Relaxed point defects in W2Ti3Si3 (P63/mcm)

Each is one defect in a periodic cell, named by the atoms that it adds and removes. Nearby atoms may have rearranged, and its site needn't be the most stable one. Unless it was free, the lattice is the bulk crystal's, which may come from another functional.

One interstitial N atom (NSi18Ti18W12), relaxed in r2SCAN with the lattice free:
49
Lattice="7.3785 0 5.1074 -3.6893 6.39 5.1074 0 0 15.3221" pbc="T T T"
Si 2.928 0.026 3.816
Ti 0.931 1.607 3.841
Si -1.437 2.546 3.816
Ti 1.837 0.026 6.376
Si 4.462 0.026 6.445
Ti -0.892 1.601 6.376
Si 1.47 2.54 6.383
Si -2.204 3.874 6.445
W 3.707 2.156 7.667
W 0.018 4.285 7.667
Ti 5.571 0.026 8.948
Si 2.24 3.874 8.89
Ti -2.758 4.835 8.948
Si 2.921 0.026 8.951
Ti 0.927 1.601 8.959
Si -1.434 2.54 8.951
W 3.707 2.17 10.221
W 0.03 4.293 10.221
Ti 2.838 4.91 11.443
Ti 1.844 0.026 11.494
Si 4.493 0.026 11.491
Ti -0.895 1.607 11.494
Si 1.473 2.546 11.518
Si -2.22 3.901 11.491
W 3.708 2.156 12.775
W 0.017 4.286 12.775
Si 2.953 0.026 13.997
Si -1.449 2.567 13.997
Si 2.252 3.896 14.031
Ti 5.577 0.026 14.067
Ti 0.887 1.531 14.107
Ti -2.762 4.841 14.067
N 0.018 0.026 15.328
W 3.695 2.149 15.328
W 0.018 4.272 15.328
Ti 1.756 0.026 16.55
Ti -0.851 1.531 16.55
Si 4.487 0.026 16.626
Si -2.216 3.896 16.626
Ti 2.798 4.841 16.59
Si 1.485 2.567 16.66
W 3.707 2.156 17.882
W 0.018 4.286 17.882
Ti 5.658 0.026 19.214
Si 2.255 3.901 19.166
Ti -2.802 4.91 19.214
W 3.719 2.149 20.436
W 0.006 4.293 20.436
Ti 2.794 4.835 21.709
